Relaxed point defects in Zn2Si2SbAs3 (C2)

Each is one defect in a periodic cell, named by the atoms that it adds and removes. Nearby atoms may have rearranged, and its site needn't be the most stable one. Unless it was free, the lattice is the bulk crystal's, which may come from another functional.

One Zn vacancy (As24Sb8Si16Zn15), relaxed in r2SCAN:
63
Lattice="-5.1363 0 10.263 -17.6344 0 10.2819 12.8408 -11.4192 -25.6574" pbc="T T T"
Zn 8.432 -11.375 -19.877
As 6.526 -9.917 -19.178
Si 4.655 -11.271 -18.512
Si 0.826 -11.304 -17.417
Si 7.104 -8.422 -17.4
Zn -2.824 -11.414 -16.051
As 3.916 -9.902 -14.03
Si 2.069 -11.267 -13.376
As 0.167 -9.96 -12.81
As 6.409 -7.104 -12.83
Si -1.782 -11.215 -12.242
Si 4.554 -8.463 -12.208
As -3.742 -10 -11.619
As 2.699 -7.059 -11.606
Zn 0.87 -8.564 -10.931
Sb -7.067 -10.035 -10.325
Sb -1.138 -7.059 -10.259
Zn -3.137 -8.629 -9.649
Zn 3.161 -5.711 -9.581
Si -6.757 -8.475 -8.288
Si -0.516 -5.574 -8.262
As -2.403 -9.967 -7.705
As -6.122 -9.903 -6.462
As 0.118 -7.055 -6.483
Zn -1.71 -8.574 -5.813
Sb -9.937 -9.87 -5.089
Sb -3.68 -7.022 -5.124
Sb 2.558 -4.162 -5.136
Zn -5.657 -8.559 -4.428
Zn 0.589 -5.701 -4.447
As -7.479 -7.03 -3.774
As -1.24 -4.183 -3.772
Si -9.298 -8.411 -3.07
Si -3.078 -5.553 -3.112
As -4.983 -4.223 -2.57
Si -6.86 -5.558 -1.99
Si -0.607 -2.699 -1.993
As -8.705 -4.208 -1.32
Zn -4.273 -2.847 -0.674
Zn -10.536 -5.718 -0.649
Zn -8.237 -2.839 0.699
As -10.052 -7.068 1.376
As -3.807 -4.206 1.351
As -13.768 -7.123 2.571
As -7.537 -4.246 2.58
Si -9.446 -5.551 3.137
Si -3.144 -2.682 3.096
As -11.275 -4.165 3.798
As -5.002 -1.34 3.787
Zn -13.096 -5.694 4.452
Zn -6.852 -2.827 4.459
Sb -8.844 -1.303 5.134
Zn -10.883 -2.767 5.839
As -12.732 -1.233 6.403
Si -14.423 -2.7 7.163
As -16.341 -1.399 7.712
As -7.572 -1.328 8.941
Sb -17.636 -4.153 10.307
Sb -11.387 -1.315 10.274
Zn -7.087 -0.033 11.033
As -15.198 -1.329 11.65
Si -17.081 -2.645 12.32
As -18.897 -1.293 13.036

Sn in place of one Sb atom (As36Sb11Si24SnZn24, charge -1), relaxed in r2SCAN:
96
Lattice="1.1127 8.5644 10.2535 -1.1127 8.5644 -10.2535 -12.4981 5.7096 0.0189" pbc="T T T"
As -4.91 10.072 -8.892
As -11.157 12.93 -8.885
As -2.409 7.168 -7.693
As -8.658 10.019 -7.667
Si -4.286 11.576 -7.139
Si -10.554 14.427 -7.119
As -6.135 12.935 -6.482
As -12.376 15.807 -6.455
Zn -1.701 8.575 -5.819
Zn -7.967 11.431 -5.79
Sb -3.683 10.112 -5.133
Sb -9.936 12.974 -5.115
Zn -5.651 8.569 -4.442
Zn -11.895 11.417 -4.436
Zn -5.651 14.267 -4.448
Zn -11.891 17.122 -4.423
As -1.228 7.23 -3.784
As -7.487 10.078 -3.766
As -1.226 12.934 -3.775
As -7.479 15.788 -3.763
Si -3.066 5.866 -3.115
Si -9.33 8.719 -3.1
Si -3.069 11.567 -3.127
Si -9.318 14.418 -3.102
As -4.96 7.178 -2.562
As -11.227 10.027 -2.558
As -4.968 12.877 -2.555
As -11.211 15.731 -2.535
Si -0.601 2.974 -1.975
Si -6.855 5.87 -2.002
Si -0.611 8.706 -2.007
Si -6.861 11.56 -1.999
Si -0.615 14.425 -2.008
Si -6.859 17.275 -1.992
As -2.437 4.376 -1.375
As -8.708 7.213 -1.352
As -2.451 10.082 -1.36
As -2.453 15.791 -1.35
As -8.7 12.929 -1.34
As -8.697 18.647 -1.34
Zn -4.253 2.863 -0.668
Zn -10.562 5.733 -0.656
Zn -4.284 8.574 -0.67
Zn -10.528 11.399 -0.661
Zn -4.278 14.284 -0.675
Zn -10.53 17.137 -0.655
Sb -6.245 4.398 0
Sn -12.496 7.227 0.019
Sb -0.004 7.243 -0.001
Sb -6.267 10.102 0.014
Sb -0.004 12.969 0.002
Sb -6.251 15.824 0.019
Zn -1.971 5.683 0.675
Zn -8.254 8.558 0.68
Zn -1.969 11.415 0.674
Zn -8.218 14.27 0.69
Zn -1.932 17.161 0.674
Zn -8.215 19.983 0.701
As -3.8 7.218 1.352
As -10.062 10.084 1.386
As -3.798 12.933 1.356
As -10.051 15.787 1.373
Si -5.645 5.857 2.008
Si -11.898 8.686 1.995
Si -5.638 11.567 2.012
Si -11.89 14.415 2.024
Si -5.641 17.289 2.025
Si -11.888 20.139 2.028
As -1.275 4.319 2.576
As -7.542 7.171 2.568
As -1.289 10.022 2.56
As -7.529 12.884 2.581
Si -3.182 8.705 3.12
Si -9.428 11.571 3.131
Si -3.175 14.414 3.132
Si -9.439 17.273 3.146
As -5.015 10.082 3.778
As -11.264 12.943 3.799
As -5.013 15.792 3.779
As -11.28 18.644 3.789
Zn -0.608 11.419 4.45
Zn -0.604 5.718 4.451
Zn -6.848 8.566 4.453
Zn -6.844 14.285 4.462
Sb -2.574 7.258 5.135
Sb -8.815 10.108 5.134
Sb -2.577 12.963 5.141
Sb -8.822 15.817 5.15
Zn -4.537 11.412 5.822
Zn -10.794 14.278 5.844
As -0.123 10.092 6.472
As -6.368 12.935 6.49
Si -1.947 8.714 7.136
Si -8.208 11.561 7.141
As -3.848 10.021 7.706
As -10.094 12.87 7.713

Sn in place of one Sb atom (As36Sb11Si24SnZn24, charge +1, atomic moments summing to 1.1 μB), relaxed in r2SCAN:
96
Lattice="1.1127 8.5644 10.2535 -1.1127 8.5644 -10.2535 -12.4981 5.7096 0.0189" pbc="T T T"
As -4.884 10.101 -8.908
As -11.173 12.954 -8.854
As -2.39 7.178 -7.66
As -8.653 10.042 -7.677
Si -4.274 11.578 -7.119
Si -10.534 14.442 -7.089
As -6.125 12.935 -6.472
As -12.36 15.809 -6.414
Zn -1.695 8.584 -5.787
Zn -7.954 11.427 -5.791
Sb -3.679 10.111 -5.115
Sb -9.92 12.962 -5.095
Zn -5.65 8.579 -4.432
Zn -11.906 11.437 -4.42
Zn -5.653 14.282 -4.442
Zn -11.88 17.139 -4.391
As -1.237 7.235 -3.765
As -7.48 10.087 -3.757
As -1.228 12.938 -3.778
As -7.481 15.798 -3.761
Si -3.077 5.866 -3.115
Si -9.331 8.73 -3.109
Si -3.061 11.572 -3.112
Si -9.312 14.428 -3.095
As -4.975 7.18 -2.551
As -4.957 12.888 -2.561
As -11.229 10.025 -2.534
As -11.207 15.732 -2.528
Si -0.634 2.983 -2.041
Si -6.872 5.866 -1.986
Si -0.61 8.719 -1.995
Si -6.855 11.577 -1.988
Si -0.609 14.42 -2.013
Si -6.867 17.288 -1.999
As -2.449 4.374 -1.355
As -2.449 10.088 -1.35
As -2.445 15.807 -1.381
As -8.728 7.251 -1.316
As -8.696 12.939 -1.334
As -8.704 18.663 -1.341
Zn -4.278 2.873 -0.684
Zn -10.494 5.633 -0.684
Zn -4.273 8.574 -0.669
Zn -10.527 11.426 -0.653
Zn -4.289 14.292 -0.669
Zn -10.525 17.143 -0.659
Sb -6.249 4.41 0.017
Sn -12.488 7.248 0.022
Sb -0.001 7.254 0.002
Sb -6.242 10.115 0.013
Sb -0.002 12.971 0
Sb -6.256 15.832 0.007
Zn -1.963 5.701 0.681
Zn -8.212 8.584 0.717
Zn -1.973 11.428 0.676
Zn -8.22 14.278 0.698
Zn -2.004 17.058 0.689
Zn -8.216 20.005 0.685
As -3.792 7.224 1.355
As -10.047 10.086 1.378
As -3.797 12.949 1.353
As -10.047 15.8 1.364
Si -5.627 5.862 2.021
Si -5.634 11.578 2.017
Si -11.884 14.429 2.016
Si -5.635 17.292 2.003
Si -11.892 20.131 2.028
Si -11.863 8.693 2.055
As -1.287 10.027 2.55
As -1.266 4.313 2.566
As -7.523 7.171 2.582
As -7.526 12.892 2.58
Si -3.18 8.718 3.12
Si -9.42 11.577 3.139
Si -3.2 14.438 3.122
Si -9.435 17.284 3.13
As -5.015 10.093 3.777
As -11.264 12.943 3.78
As -5.025 15.818 3.784
As -11.267 18.659 3.8
Zn -0.591 5.725 4.449
Zn -0.613 11.438 4.413
Zn -6.84 8.575 4.463
Zn -6.85 14.291 4.461
Sb -2.573 7.256 5.121
Sb -8.812 10.117 5.141
Sb -2.573 12.981 5.128
Sb -8.82 15.83 5.139
Zn -4.54 11.428 5.808
Zn -10.802 14.289 5.797
As -0.139 10.098 6.433
As -6.362 12.957 6.491
Si -1.967 8.734 7.109
Si -8.19 11.577 7.136
As -3.861 10.038 7.696
As -10.112 12.882 7.674

Sn in place of one Sb atom (As36Sb11Si24SnZn24, atomic moments summing to 0.5 μB), relaxed in r2SCAN:
96
Lattice="1.1127 8.5644 10.2535 -1.1127 8.5644 -10.2535 -12.4981 5.7096 0.0189" pbc="T T T"
As -4.856 10.092 -8.915
As -11.154 12.927 -8.859
As -2.387 7.158 -7.667
As -8.63 10.022 -7.677
Si -4.272 11.582 -7.131
Si -10.545 14.439 -7.103
As -6.128 12.935 -6.481
As -12.372 15.814 -6.438
Zn -1.698 8.583 -5.799
Zn -7.961 11.429 -5.794
Sb -3.685 10.112 -5.128
Sb -9.931 12.971 -5.11
Zn -5.657 8.578 -4.441
Zn -11.904 11.43 -4.436
Zn -5.649 14.271 -4.447
Zn -11.886 17.128 -4.406
As -1.237 7.235 -3.774
As -7.488 10.086 -3.759
As -1.229 12.931 -3.779
As -7.479 15.792 -3.768
Si -3.084 5.875 -3.112
Si -9.339 8.73 -3.103
Si -3.067 11.565 -3.124
Si -9.313 14.423 -3.102
As -4.991 7.182 -2.556
As -11.227 10.043 -2.552
As -4.961 12.881 -2.561
As -11.207 15.732 -2.532
Si -0.623 3.008 -2.004
Si -6.89 5.864 -1.984
Si -0.609 8.713 -2.004
Si -6.859 11.571 -1.995
Si -0.614 14.408 -2.014
Si -6.86 17.28 -2.001
As -2.456 4.391 -1.363
As -2.45 10.082 -1.36
As -2.452 15.788 -1.381
As -8.754 7.244 -1.318
As -8.696 12.94 -1.337
As -8.699 18.649 -1.342
Zn -4.272 2.874 -0.68
Zn -10.545 5.628 -0.655
Zn -4.279 8.573 -0.674
Zn -10.528 11.425 -0.659
Zn -4.283 14.282 -0.675
Zn -10.525 17.137 -0.656
Sb -6.251 4.404 0.011
Sn -12.493 7.265 0.017
Sb -0.002 7.257 0.002
Sb -6.248 10.115 0.012
Sb -0.003 12.963 0.001
Sb -6.251 15.826 0.008
Zn -1.967 5.705 0.68
Zn -8.225 8.586 0.707
Zn -1.974 11.415 0.672
Zn -8.217 14.278 0.697
Zn -1.946 17.051 0.67
Zn -8.209 19.979 0.694
As -3.797 7.227 1.355
As -10.048 10.102 1.383
As -3.797 12.938 1.353
As -10.046 15.794 1.371
Si -5.637 5.863 2.014
Si -11.876 8.716 2.028
Si -5.637 11.574 2.017
Si -11.886 14.426 2.024
Si -5.607 17.28 2.004
Si -11.882 20.119 2.031
As -1.273 4.332 2.575
As -7.533 7.176 2.576
As -1.288 10.028 2.556
As -7.526 12.892 2.583
Si -3.18 8.716 3.121
Si -9.424 11.584 3.139
Si -3.181 14.416 3.13
Si -9.422 17.275 3.14
As -5.016 10.089 3.78
As -11.268 12.947 3.792
As -5.009 15.8 3.778
As -11.265 18.643 3.792
Zn -0.605 11.425 4.437
Zn -0.598 5.725 4.456
Zn -6.844 8.575 4.459
Zn -6.844 14.289 4.465
Sb -2.572 7.263 5.13
Sb -8.819 10.111 5.134
Sb -2.569 12.969 5.141
Sb -8.817 15.823 5.149
Zn -4.538 11.427 5.816
Zn -10.801 14.292 5.819
As -0.126 10.104 6.46
As -6.373 12.942 6.496
Si -1.955 8.733 7.121
Si -8.205 11.561 7.139
As -3.855 10.032 7.7
As -10.112 12.865 7.683

Ge in place of one Sb atom (As36GeSb11Si24Zn24, charge -1), relaxed in r2SCAN:
96
Lattice="1.1127 8.5644 10.2535 -1.1127 8.5644 -10.2535 -12.4981 5.7096 0.0189" pbc="T T T"
As -4.881 10.068 -8.897
As -11.183 12.952 -8.906
As -2.399 7.192 -7.721
As -8.646 10.028 -7.68
Si -4.288 11.569 -7.141
Si -10.562 14.415 -7.122
As -6.129 12.937 -6.476
As -12.395 15.799 -6.509
Zn -1.699 8.564 -5.82
Zn -7.96 11.428 -5.79
Sb -3.678 10.11 -5.127
Sb -9.94 12.96 -5.112
Zn -11.917 17.11 -4.461
Zn -5.641 8.558 -4.437
Zn -11.898 11.396 -4.411
Zn -5.643 14.27 -4.442
As -1.232 7.221 -3.777
As -7.477 10.077 -3.763
As -1.23 12.934 -3.776
As -7.478 15.788 -3.768
Si -3.058 5.842 -3.1
Si -9.32 8.716 -3.094
Si -3.065 11.565 -3.118
Si -9.319 14.42 -3.11
As -4.96 12.88 -2.55
As -11.219 15.735 -2.554
As -4.962 7.161 -2.549
As -11.231 9.995 -2.529
Si -6.872 5.861 -1.989
Si -0.611 8.703 -2.006
Si -6.858 11.565 -1.996
Si -0.613 14.428 -2.009
Si -6.859 17.277 -1.997
Si -0.565 2.913 -1.868
As -2.419 4.351 -1.348
As -8.729 7.21 -1.345
As -2.445 10.082 -1.348
As -8.7 12.934 -1.345
As -2.432 15.807 -1.331
As -8.698 18.651 -1.342
Zn -4.255 2.86 -0.663
Zn -4.28 8.571 -0.668
Zn -10.521 11.402 -0.666
Zn -4.261 14.289 -0.671
Zn -10.532 17.137 -0.665
Zn -10.686 5.836 -0.612
Ge -0.002 1.566 0.001
Sb -6.248 4.393 0.01
Sb 0 7.244 0.002
Sb -6.264 10.1 0.014
Sb -0.002 12.969 0.001
Sb -6.246 15.82 0.012
Zn -1.811 17.249 0.627
Zn -1.974 5.688 0.684
Zn -8.251 8.554 0.68
Zn -1.959 11.418 0.692
Zn -8.214 14.267 0.689
Zn -8.237 19.999 0.696
As -3.799 7.222 1.359
As -10.081 10.058 1.364
As -3.798 12.934 1.36
As -10.048 15.787 1.367
Si -11.933 8.622 1.889
Si -5.645 5.86 2.017
Si -5.638 11.564 2.015
Si -11.885 14.414 2.026
Si -5.624 17.288 2.013
Si -11.889 20.139 2.03
As -1.267 4.286 2.55
As -7.547 7.169 2.576
As -1.281 10.019 2.581
As -7.54 12.87 2.579
Si -3.182 8.705 3.131
Si -9.443 11.547 3.122
Si -3.166 14.433 3.118
Si -9.43 17.278 3.137
As -5.018 10.083 3.787
As -11.261 12.937 3.796
As -5.018 15.79 3.776
As -11.273 18.643 3.792
Zn -0.592 5.693 4.426
Zn -6.859 8.576 4.46
Zn -0.589 11.404 4.485
Zn -6.851 14.28 4.461
Sb -2.558 7.247 5.134
Sb -8.835 10.114 5.148
Sb -2.561 12.971 5.129
Sb -8.821 15.823 5.146
Zn -4.526 11.421 5.824
Zn -10.788 14.272 5.846
As -0.101 10.087 6.527
As -6.367 12.932 6.494
Si -1.935 8.704 7.141
Si -8.219 11.58 7.155
As -3.84 10.016 7.704
As -10.102 12.898 7.743

Ge in place of one Sb atom (As36GeSb11Si24Zn24, charge +1), relaxed in r2SCAN:
96
Lattice="1.1127 8.5644 10.2535 -1.1127 8.5644 -10.2535 -12.4981 5.7096 0.0189" pbc="T T T"
As -4.823 10.105 -8.921
As -11.182 12.961 -8.885
As -2.387 7.184 -7.696
As -8.628 10.034 -7.686
Si -4.274 11.591 -7.133
Si -10.556 14.43 -7.108
As -6.131 12.947 -6.472
As -12.399 15.81 -6.493
Zn -1.7 8.57 -5.805
Zn -7.959 11.429 -5.797
Sb -3.681 10.116 -5.128
Sb -9.938 12.962 -5.106
Zn -11.908 17.117 -4.453
Zn -5.65 8.577 -4.437
Zn -11.915 11.421 -4.413
Zn -5.642 14.277 -4.44
As -1.239 7.243 -3.769
As -7.476 10.094 -3.759
As -1.225 12.939 -3.786
As -7.472 15.802 -3.774
Si -3.07 5.861 -3.104
Si -9.335 8.743 -3.102
Si -3.055 11.567 -3.121
Si -9.311 14.433 -3.112
As -4.944 12.889 -2.558
As -11.209 15.747 -2.557
As -4.989 7.174 -2.547
As -11.232 10.033 -2.527
Si -6.909 5.856 -1.982
Si -0.606 8.722 -2.008
Si -6.857 11.583 -1.996
Si -0.61 14.413 -2.018
Si -6.855 17.286 -2.003
Si -0.587 2.958 -1.909
As -2.43 15.816 -1.359
As -2.449 4.38 -1.336
As -8.783 7.259 -1.313
As -2.444 10.091 -1.349
As -8.698 12.955 -1.342
As -8.699 18.655 -1.342
Zn -4.269 2.865 -0.679
Zn -4.273 8.574 -0.678
Zn -10.522 11.43 -0.658
Zn -4.264 14.288 -0.664
Zn -10.528 17.142 -0.667
Zn -10.7 5.735 -0.611
Sb -6.257 4.405 0.02
Ge -12.494 7.345 0.016
Sb -6.246 10.117 0.008
Sb -12.496 12.98 0.021
Sb -0.003 12.969 0.001
Sb -6.244 15.825 0.005
Zn -1.792 17.15 0.62
Zn -1.972 5.723 0.678
Zn -8.228 8.581 0.704
Zn -1.968 11.424 0.69
Zn -8.224 14.284 0.698
Zn -8.232 19.989 0.687
As -3.799 7.245 1.361
As -10.061 10.088 1.362
As -3.801 12.941 1.36
As -10.049 15.803 1.367
Si -11.917 8.664 1.929
Si -5.636 5.871 2.019
Si -5.647 11.575 2.025
Si -11.89 14.434 2.03
Si -5.59 17.279 1.998
Si -11.885 20.122 2.035
As -1.27 4.326 2.55
As -7.545 7.177 2.581
As -1.288 10.039 2.579
As -7.547 12.89 2.581
Si -3.185 8.725 3.135
Si -9.446 11.572 3.136
Si -3.182 14.438 3.12
Si -9.426 17.285 3.135
As -5.028 10.097 3.789
As -11.27 12.958 3.796
As -5.019 15.804 3.782
As -11.263 18.657 3.799
Zn -0.584 5.709 4.436
Zn -6.857 8.579 4.462
Zn -0.59 11.427 4.465
Zn -6.854 14.287 4.463
Sb -2.557 7.258 5.128
Sb -8.832 10.12 5.143
Sb -2.559 12.985 5.13
Sb -8.819 15.834 5.148
Zn -4.529 11.439 5.813
Zn -10.799 14.292 5.83
As -0.104 10.114 6.508
As -6.37 12.944 6.493
Si -1.939 8.73 7.122
Si -8.209 11.578 7.148
As -3.845 10.036 7.693
As -10.111 12.894 7.712

Ge in place of one Sb atom (As36GeSb11Si24Zn24, atomic moments summing to 0.5 μB), relaxed in r2SCAN:
96
Lattice="1.1127 8.5644 10.2535 -1.1127 8.5644 -10.2535 -12.4981 5.7096 0.0189" pbc="T T T"
As -4.836 10.089 -8.919
As -11.182 12.949 -8.887
As -2.385 7.18 -7.697
As -8.627 10.029 -7.685
Si -4.277 11.578 -7.136
Si -10.557 14.423 -7.112
As -6.127 12.938 -6.477
As -12.394 15.804 -6.498
Zn -1.698 8.571 -5.804
Zn -7.958 11.428 -5.794
Sb -3.682 10.11 -5.127
Sb -9.94 12.958 -5.108
Zn -11.912 17.112 -4.451
Zn -5.647 8.564 -4.438
Zn -11.911 11.407 -4.416
Zn -5.643 14.272 -4.443
As -1.24 7.228 -3.769
As -7.477 10.082 -3.76
As -1.231 12.929 -3.782
As -7.477 15.793 -3.772
Si -3.071 5.85 -3.101
Si -9.331 8.73 -3.097
Si -3.063 11.563 -3.119
Si -9.315 14.424 -3.111
As -4.954 12.882 -2.557
As -11.214 15.736 -2.555
As -4.987 7.163 -2.545
As -11.231 10.018 -2.526
Si -6.904 5.855 -1.979
Si -0.608 8.711 -2.006
Si -6.857 11.574 -1.995
Si -0.612 14.411 -2.018
Si -6.856 17.28 -2.004
Si -0.584 2.949 -1.903
As -2.445 10.082 -1.351
As -2.432 15.803 -1.357
As -2.439 4.368 -1.338
As -8.772 7.24 -1.318
As -8.698 12.942 -1.344
As -8.698 18.649 -1.345
Zn -4.272 2.868 -0.675
Zn -4.277 8.573 -0.674
Zn -10.523 11.425 -0.659
Zn -4.266 14.286 -0.669
Zn -10.529 17.137 -0.669
Zn -10.69 5.746 -0.612
Ge 0 1.614 -0.002
Sb -6.257 4.398 0.018
Sb -0.001 7.259 0.003
Sb -6.25 10.111 0.01
Sb -0.003 12.965 0.001
Sb -6.247 15.819 0.005
Zn -1.805 17.157 0.623
Zn -1.971 5.709 0.687
Zn -8.227 8.575 0.701
Zn -1.965 11.416 0.687
Zn -8.219 14.272 0.694
Zn -8.232 19.99 0.688
As -3.8 7.231 1.359
As -10.065 10.075 1.361
As -3.797 12.935 1.357
As -10.047 15.791 1.364
Si -11.917 8.655 1.922
Si -5.64 5.865 2.018
Si -5.64 11.569 2.02
Si -11.887 14.424 2.027
Si -5.596 17.281 1.996
Si -11.885 20.123 2.034
As -1.267 4.306 2.552
As -7.543 7.17 2.581
As -1.284 10.026 2.577
As -7.541 12.877 2.579
Si -3.183 8.714 3.131
Si -9.441 11.559 3.13
Si -3.175 14.432 3.117
Si -9.419 17.276 3.131
As -5.021 10.088 3.787
As -11.265 12.942 3.789
As -5.016 15.795 3.774
As -11.258 18.643 3.792
Zn -0.586 5.703 4.434
Zn -6.857 8.579 4.462
Zn -0.586 11.415 4.468
Zn -6.854 14.285 4.462
Sb -2.559 7.251 5.128
Sb -8.836 10.114 5.146
Sb -2.556 12.975 5.129
Sb -8.82 15.828 5.148
Zn -4.528 11.434 5.816
Zn -10.797 14.281 5.825
As -0.104 10.1 6.512
As -6.373 12.938 6.495
Si -1.94 8.719 7.127
Si -8.214 11.576 7.15
As -3.845 10.027 7.696
As -10.115 12.889 7.714

C in place of one As atom (As17CSb6Si12Zn12, charge +1), loosely relaxed in r2SCAN:
48
Lattice="3.6809 -8.5644 5.122 3.6809 8.5644 5.122 -5.1363 0 10.263" pbc="T T T"
As 1.282 1.48 3.832
Zn -0.505 -0.081 4.432
Sb 3.608 -6.966 5.215
Zn 1.571 -2.591 5.523
Zn 1.746 2.89 5.817
As -0.188 -1.314 6.535
Si 4.297 0.136 7.148
Si 4.308 5.878 7.099
Si 3.937 -5.583 7.399
As 2.397 1.464 7.671
As 2.414 7.185 7.655
Si 0.592 -5.338 8
C 2.396 -4.968 8.321
Si 0.504 0.179 8.278
Si 0.532 5.905 8.257
As -1.286 -4.165 8.879
As 4.765 -1.466 8.876
As -1.363 1.528 8.881
As 4.869 4.353 8.872
Zn 2.921 -3.233 9.338
Zn -3.218 0.067 9.632
Zn 3 2.865 9.564
Sb 1.531 -6.645 9.964
Sb 1.197 -1.347 10.206
Sb 1.018 4.417 10.268
Zn 5.342 -0.063 10.834
Zn -0.822 -2.816 10.929
Zn -1.006 2.877 10.948
As 3.597 1.544 11.546
As 3.607 -4.126 11.611
As -2.667 -1.324 11.597
Si 1.757 0.174 12.212
Si 1.789 -5.487 12.265
Si 1.663 5.868 12.271
As -0.158 -4.239 12.808
As -0.146 1.469 12.767
As -0.206 7.204 12.852
Si -2.046 -5.539 13.423
Si -2.027 0.167 13.352
Si -2.138 5.855 13.357
As 2.368 -1.297 14.009
Zn 0.566 2.846 14.664
Zn 0.534 -2.91 14.756
Sb -1.405 4.418 15.343
Sb -1.397 -1.284 15.368
Zn 2.724 -0.084 16.068
As 0.773 -4.265 16.832
As 1.02 1.55 16.751

C in place of one As atom (As17CSb6Si12Zn12, atomic moments summing to 0.5 μB), relaxed in r2SCAN:
48
Lattice="3.6809 -8.5644 5.122 3.6809 8.5644 5.122 -5.1363 0 10.263" pbc="T T T"
As 1.198 1.407 3.848
As 1.256 -4.211 3.933
Zn -0.626 -0.118 4.546
Sb 3.636 4.437 5.139
Sb 3.668 -7.028 5.178
Sb 3.542 -1.399 5.195
Zn 1.655 2.866 5.797
Zn 1.912 -3.524 6.506
As 0.018 -1.532 6.503
Si 4.289 0.165 7.113
Si 4.269 -5.692 7.242
Si 4.292 5.813 7.22
C 3.678 -4.005 7.472
As 2.367 1.459 7.653
As 2.363 7.127 7.729
Si 0.482 -5.282 7.985
Si 0.519 0.079 8.224
Si 0.426 5.851 8.211
As -1.378 1.444 8.799
As 4.955 -1.137 8.988
Zn 3.369 -3.017 9.206
Zn 3.016 2.84 9.546
Zn -3.204 -0.03 9.616
Sb 1.153 -6.863 10.025
Sb 1.222 -1.452 10.144
Sb 1.005 4.423 10.252
Zn -0.801 2.685 10.817
Zn -0.85 -2.879 10.911
Zn 5.351 0.089 11.067
As 3.501 -4.163 11.521
As -2.705 -1.387 11.628
As 3.47 1.547 11.586
Si 1.706 -5.576 12.172
Si 1.686 0.094 12.18
Si 1.687 5.864 12.279
As -0.198 -4.298 12.809
As -0.247 1.388 12.803
As -0.167 7.26 12.765
Si -2.113 -5.586 13.406
Si -2.118 0.068 13.419
Si -2.077 6.041 13.481
As 2.287 -1.304 14.021
As 2.238 4.361 14.022
Zn 0.446 -2.839 14.65
Zn 0.424 2.834 14.675
Zn 2.87 0.113 15.964
As 0.988 1.54 16.695
As 0.526 -3.854 16.926

C in place of one As atom (As35CSb12Si24Zn24, charge -1), relaxed in r2SCAN:
96
Lattice="1.1127 8.5644 10.2535 -1.1127 8.5644 -10.2535 -12.4981 5.7096 0.0189" pbc="T T T"
As -4.818 10.154 -8.869
As -11.169 12.958 -8.879
As -2.398 7.181 -7.691
As -8.618 10.053 -7.682
Si -3.946 11.756 -7.212
Si -10.589 14.485 -7.121
As -5.982 12.933 -6.528
As -12.465 15.858 -6.492
Zn -1.715 8.577 -5.786
Zn -7.863 11.466 -5.825
Sb -3.667 10.176 -5.184
Sb -9.899 12.985 -5.148
Zn -5.627 8.608 -4.462
Zn -5.641 14.268 -4.456
Zn -11.869 11.438 -4.438
Zn -11.945 17.111 -4.427
As -1.28 12.951 -3.853
As -1.228 7.223 -3.761
As -7.484 10.096 -3.77
As -7.477 15.788 -3.757
Si -3.049 5.852 -3.066
Si -9.326 8.714 -3.12
Si -3.059 11.554 -3.125
Si -9.32 14.417 -3.104
As -4.951 7.193 -2.564
As -4.963 12.868 -2.555
As -11.214 10.029 -2.549
As -11.229 15.714 -2.53
Si -0.62 14.409 -2.059
Si -0.616 3 -1.997
Si -6.85 5.875 -1.997
Si -0.628 8.681 -1.969
Si -6.853 11.556 -1.983
Si -6.849 17.283 -1.997
As -2.439 15.781 -1.366
As -2.394 4.398 -1.27
As -8.702 7.24 -1.346
As -2.463 10.073 -1.345
As -8.69 12.937 -1.331
As -8.693 18.657 -1.342
Zn -4.227 2.851 -0.68
Zn -4.279 14.278 -0.671
Zn -10.525 17.134 -0.663
Zn -10.547 5.742 -0.648
Zn -4.272 8.532 -0.626
Zn -10.537 11.431 -0.642
Sb -6.218 4.41 0.001
Sb -0.065 7.195 0.049
Sb -6.284 10.075 0.032
Sb -0.01 12.965 -0.026
Sb -6.224 15.85 0.03
Sb -0.005 1.611 0.056
Zn -8.328 8.598 0.724
Zn -1.972 11.413 0.684
Zn -8.201 14.287 0.704
Zn -1.959 17.144 0.656
Zn -8.205 20.02 0.687
Zn -1.833 5.451 1.062
As -3.717 7.157 1.369
As -10.201 10.078 1.423
As -3.806 12.934 1.374
As -10.049 15.79 1.374
Si -5.613 5.867 2.022
Si -5.649 11.561 2.019
Si -11.887 14.404 2.026
Si -5.573 17.345 2.016
Si -11.895 20.14 2.006
Si -12.231 8.899 2.11
C -1.282 4.124 2.566
As -7.539 7.178 2.564
As -1.282 10.021 2.569
As -7.545 12.872 2.587
Si -3.173 8.69 3.127
Si -9.465 11.569 3.134
Si -3.17 14.426 3.141
Si -9.404 17.291 3.126
As -5.012 10.072 3.776
As -11.357 12.867 3.784
As -5.006 15.816 3.773
As -11.252 18.658 3.773
Zn -0.733 5.446 4.076
Zn -0.588 11.431 4.444
Zn -6.856 8.572 4.462
Zn -6.841 14.291 4.456
Sb -2.509 7.188 5.085
Sb -8.842 10.104 5.145
Sb -8.837 15.807 5.13
Sb -2.556 12.969 5.16
Zn -4.534 11.415 5.812
Zn -10.83 14.244 5.787
As -0.122 10.084 6.477
As -6.366 12.943 6.491
Si -1.941 8.677 7.103
Si -8.214 11.577 7.143
As -3.83 10.009 7.68
As -10.113 12.898 7.704
